Relaxed structures: GaAs/GaAs0.125P0.875 on GaAs(001)

Each layer is strained to the substrate's lattice, and an alloy is one quasirandom cell.

A superlattice of the two layers (As28Ga48P20), relaxed in r2SCAN:
96
Lattice="7.9917 0 0 0 7.9917 0 0 0 32.8302" pbc="T T T"
Ga 4.007 4.04 0.726
Ga 7.981 4 0.69
Ga 3.996 7.947 0.708
Ga 0 7.988 0.673
As 1.989 4.005 2.106
As 6.003 4.005 2.126
As 1.989 7.982 2.103
As 6.002 7.982 2.105
Ga 1.997 1.997 3.507
Ga 5.994 1.994 3.514
Ga 1.987 5.994 3.525
Ga 6.004 5.998 3.531
As 0.001 1.996 4.926
As 3.994 1.996 4.923
As 0.001 5.995 4.945
As 3.994 5.995 4.927
Ga 0.001 0.004 6.345
Ga 3.995 0.001 6.338
Ga 0 3.992 6.343
Ga 3.996 3.995 6.336
As 1.999 0.001 7.751
As 5.992 0.001 7.752
As 1.999 3.994 7.751
As 5.992 3.994 7.751
Ga 1.999 1.997 9.161
Ga 5.993 1.998 9.164
Ga 1.998 5.995 9.16
Ga 5.993 5.994 9.162
As 0.002 1.996 10.572
As 3.994 1.996 10.571
As 0.002 5.996 10.572
As 3.994 5.996 10.571
Ga 0.001 0 11.986
Ga 3.995 0.001 11.984
Ga 0.005 3.996 11.979
Ga 3.991 3.995 11.976
As 2 0.002 13.399
As 5.992 0.002 13.395
As 2 3.994 13.397
As 5.992 3.994 13.374
Ga 1.999 1.998 14.815
Ga 5.993 2.009 14.796
Ga 2.003 5.994 14.807
Ga 5.989 5.983 14.788
As 4.006 2.008 16.217
As 7.982 2.008 16.213
As 4.006 5.985 16.215
As 7.982 5.985 16.192
Ga 4.046 0 17.611
Ga 4 3.996 17.648
Ga 7.988 4.008 17.63
Ga 7.944 7.981 17.591
As 1.99 7.984 18.949
P 1.988 4.005 18.952
P 6.004 4.004 18.957
P 6.005 7.984 18.958
Ga 1.95 2.043 20.286
Ga 6.041 2.001 20.256
Ga 1.994 5.95 20.321
Ga 5.998 5.991 20.292
As 4.001 2.004 21.618
P 7.986 2.005 21.625
P 4.001 5.986 21.619
P 7.987 5.986 21.623
Ga 7.986 3.999 22.945
Ga 0.001 7.988 22.935
Ga 4.002 4.039 22.975
Ga 3.995 7.946 22.964
P 1.993 4.003 24.266
P 5.999 4.003 24.263
P 1.992 7.984 24.263
P 5.999 7.984 24.261
Ga 1.999 1.997 25.573
Ga 5.993 2.004 25.562
Ga 1.992 5.994 25.584
Ga 6 5.988 25.573
P 4.003 2.003 26.882
P 7.984 2.003 26.88
P 4.003 5.988 26.885
P 7.984 5.988 26.881
Ga 4.041 0.001 28.182
Ga 3.999 3.995 28.212
Ga 7.988 4.002 28.201
Ga 7.948 7.985 28.171
P 1.99 4.003 29.522
P 6.001 4.002 29.524
As 1.991 7.986 29.529
P 6.002 7.986 29.528
Ga 6.04 2.002 30.824
Ga 1.95 2.046 30.859
Ga 1.996 5.947 30.894
Ga 5.996 5.989 30.859
As 4.003 2.007 32.196
P 7.982 2.008 32.197
P 4.004 5.984 32.193
P 7.984 5.985 32.193
